Relaxed structures from a DFT study of interstitial H next to interstitial O in SiGe (F-43m); an ordered alloy

They can include metastable forms, forms that only their symmetry keeps from distorting, and reference structures, such as a clean host or a free molecule. Many lattices were held, and may come from another functional. Learned potentials proposed many of the starting structures, and made any amorphous part.

A supercell with the defect (108 Ge, 1 H, 1 O and 108 Si atoms, charge +1), relaxed in r2SCAN:
218
Lattice="-0.0001 0 -16.6403 16.6402 0 0.0001 0 -16.6402 0" pbc="T T T"
Ge 8.339 -13.885 -16.631
Ge 0.005 -11.087 -16.637
Ge 11.096 -11.084 -16.637
Ge 13.869 -8.318 -16.638
Ge 0.003 -5.549 -16.638
Ge 13.877 -2.785 -16.617
Ge 0.01 0.001 -16.638
O 11.387 -15.859 -15.581
Si 1.392 -15.251 -15.25
Si 6.926 -15.257 -15.265
Si 4.161 -12.48 -15.255
Si 6.934 -9.708 -15.254
Si 9.703 -6.937 -15.254
Si 15.256 -6.933 -15.253
Si 1.386 -4.16 -15.253
Si 12.476 -4.174 -15.256
Si 9.559 -1.567 -15.303
Si 4.156 -1.388 -15.255
Si 9.736 -12.475 -15.241
Si 15.272 -12.457 -15.231
Si 1.385 -9.708 -15.249
Si 12.483 -9.699 -15.248
Si 4.136 -6.958 -15.248
Si 6.86 -4.231 -15.248
Si 15.265 -1.373 -15.248
H 10.65 -15.847 -14.935
Si 12.721 -14.962 -14.943
Ge 8.335 -16.639 -13.9
Ge 0.017 -13.86 -13.856
Ge 5.548 -13.868 -13.87
Ge 2.779 -11.091 -13.865
Ge 8.324 -11.095 -13.867
Ge 0.011 -8.309 -13.863
Ge 5.549 -8.323 -13.865
Ge 11.094 -8.317 -13.863
Ge 8.317 -5.551 -13.868
Ge 13.87 -5.55 -13.865
Ge 2.776 -5.543 -13.865
Ge 0.002 -2.773 -13.863
Ge 5.545 -2.771 -13.87
Ge 11.094 -2.776 -13.886
Ge 2.776 -0.001 -13.864
Ge 13.963 -16.623 -13.784
Ge 13.887 -11.057 -13.849
Ge 11.157 -13.664 -13.691
Si 4.162 -15.253 -12.482
Si 9.744 -15.234 -12.483
Si 1.398 -12.471 -12.473
Si 6.933 -12.479 -12.486
Si 4.162 -9.705 -12.478
Si 9.707 -9.7 -12.476
Si 15.275 -9.683 -12.467
Si 1.393 -6.924 -12.476
Si 6.932 -6.933 -12.478
Si 12.481 -6.932 -12.479
Si 4.161 -4.156 -12.478
Si 9.707 -4.157 -12.486
Si 15.253 -4.159 -12.482
Si 1.39 -1.385 -12.476
Si 6.949 -1.386 -12.486
Si 12.478 -1.369 -12.491
Si 15.32 -15.229 -12.412
Si 12.543 -12.342 -12.336
Ge 11.101 -16.635 -11.088
Ge 2.779 -13.866 -11.091
Ge 8.321 -13.865 -11.102
Ge 0.008 -11.088 -11.087
Ge 5.55 -11.094 -11.094
Ge 2.777 -8.318 -11.092
Ge 8.316 -8.319 -11.092
Ge 13.872 -8.31 -11.086
Ge 0.001 -5.543 -11.091
Ge 5.546 -5.546 -11.095
Ge 11.093 -5.546 -11.097
Ge 2.774 -2.775 -11.091
Ge 8.325 -2.775 -11.094
Ge 13.863 -2.771 -11.102
Ge 0.036 -0.003 -11.054
Ge 5.553 0 -11.1
Ge 13.897 -13.85 -11.049
Ge 11.086 -11.017 -11.015
Si 6.937 -15.254 -9.712
Si 1.405 -15.246 -9.689
Si 12.486 -15.246 -9.698
Si 4.163 -12.478 -9.707
Si 9.707 -12.478 -9.703
Si 15.277 -12.463 -9.676
Si 1.391 -9.702 -9.703
Si 6.933 -9.707 -9.707
Si 12.492 -9.659 -9.659
Si 4.16 -6.932 -9.707
Si 9.705 -6.931 -9.709
Si 15.257 -6.926 -9.703
Si 1.385 -4.158 -9.706
Si 6.932 -4.16 -9.71
Si 12.479 -4.158 -9.711
Si 4.164 -1.387 -9.712
Si 9.708 -1.386 -9.709
Si 15.251 -1.386 -9.708
Ge 0.014 -13.864 -8.304
Ge 5.549 -13.867 -8.324
Ge 11.094 -13.864 -8.317
Ge 2.777 -11.093 -8.317
Ge 8.316 -11.096 -8.32
Ge 13.872 -11.083 -8.305
Ge 0.002 -8.317 -8.317
Ge 5.545 -8.323 -8.321
Ge 11.09 -8.295 -8.295
Ge 2.77 -5.549 -8.322
Ge 8.318 -5.549 -8.324
Ge 13.867 -5.542 -8.32
Ge 5.546 -2.776 -8.324
Ge 11.095 -2.774 -8.324
Ge 16.636 -2.775 -8.321
Ge 2.779 -0.002 -8.322
Ge 8.321 0 -8.324
Ge 13.87 0 -8.317
Si 4.15 -15.251 -6.946
Si 9.704 -15.253 -6.937
Si 15.257 -15.253 -6.933
Si 1.395 -12.475 -6.923
Si 6.93 -12.479 -6.935
Si 12.48 -12.477 -6.932
Si 4.16 -9.707 -6.932
Si 9.704 -9.708 -6.936
Si 15.258 -9.7 -6.924
Si 1.386 -6.932 -6.932
Si 6.931 -6.936 -6.937
Si 12.483 -6.921 -6.924
Si 4.157 -4.162 -6.938
Si 9.706 -4.164 -6.943
Si 15.252 -4.159 -6.932
Si 1.385 -1.387 -6.941
Si 6.928 -1.387 -6.944
Si 12.479 -1.388 -6.936
Ge 8.316 -13.868 -5.551
Ge 13.87 -13.866 -5.55
Ge 8.316 -8.328 -5.551
Ge 5.542 -5.552 -5.552
Ge 2.764 -2.779 -5.554
Ge 8.31 -2.785 -5.563
Ge 5.518 -0.009 -5.576
Ge 11.091 -0.003 -5.553
Ge 2.777 -13.867 -5.543
Ge 0.002 -11.092 -5.541
Ge 5.544 -11.097 -5.545
Ge 11.09 -11.095 -5.548
Ge 2.77 -8.323 -5.546
Ge 13.866 -8.318 -5.542
Ge 11.088 -5.548 -5.548
Ge 16.636 -5.549 -5.547
Ge 13.863 -2.772 -5.546
Ge 0.004 0 -5.55
Si 1.385 -15.253 -4.161
Si 12.477 -15.255 -4.174
Si 6.88 -15.248 -4.21
Si 4.16 -12.479 -4.154
Si 9.702 -12.481 -4.163
Si 15.252 -12.481 -4.159
Si 1.385 -9.706 -4.157
Si 6.931 -9.712 -4.161
Si 12.477 -9.708 -4.161
Si 4.157 -6.937 -4.162
Si 9.704 -6.945 -4.171
Si 15.252 -6.933 -4.157
Si 1.38 -4.163 -4.163
Si 6.925 -4.167 -4.169
Si 12.481 -4.175 -4.174
Si 4.142 -1.389 -4.175
Si 9.691 -1.396 -4.188
Si 15.258 -1.388 -4.164
Ge 8.229 -0.031 -2.863
Ge 13.873 -16.627 -2.788
Ge 5.548 -13.868 -2.769
Ge 11.094 -13.876 -2.785
Ge 16.638 -13.867 -2.772
Ge 2.77 -11.096 -2.771
Ge 8.323 -11.096 -2.772
Ge 13.863 -11.098 -2.774
Ge 5.543 -8.328 -2.777
Ge 11.092 -8.322 -2.776
Ge 16.636 -8.323 -2.771
Ge 2.764 -5.554 -2.778
Ge 8.306 -5.57 -2.792
Ge 13.866 -5.546 -2.769
Ge 0.002 -2.773 -2.772
Ge 5.514 -2.792 -2.796
Ge 11.066 -2.81 -2.808
Ge 2.772 -0.001 -2.777
Si 9.599 -15.267 -1.516
Si 12.532 -1.459 -1.454
Si 4.157 -15.254 -1.39
Si 15.261 -15.261 -1.382
Si 1.384 -12.481 -1.384
Si 6.947 -12.485 -1.381
Si 12.464 -12.478 -1.386
Si 4.159 -9.713 -1.387
Si 9.705 -9.705 -1.388
Si 15.248 -9.71 -1.384
Si 1.383 -6.94 -1.386
Si 6.924 -6.946 -1.391
Si 12.479 -6.936 -1.389
Si 4.142 -4.172 -1.392
Si 9.688 -4.197 -1.404
Si 15.259 -4.16 -1.385
Si 1.389 -1.387 -1.389
Si 6.888 -1.406 -1.415
Ge 10.74 -0.371 -0.367
Ge 8.19 -2.9 -0.053
Ge 2.775 -13.866 0.001
Ge 13.902 -13.826 -0.017
Ge 5.551 -11.097 0
Ge 2.765 -8.334 -0.001
Ge 8.317 -8.323 -0.001
Ge 5.501 -5.593 -0.011
Ge 11.09 -5.555 -0.002
Ge 2.771 -2.777 0
Ge 5.54 -0.006 -0.006
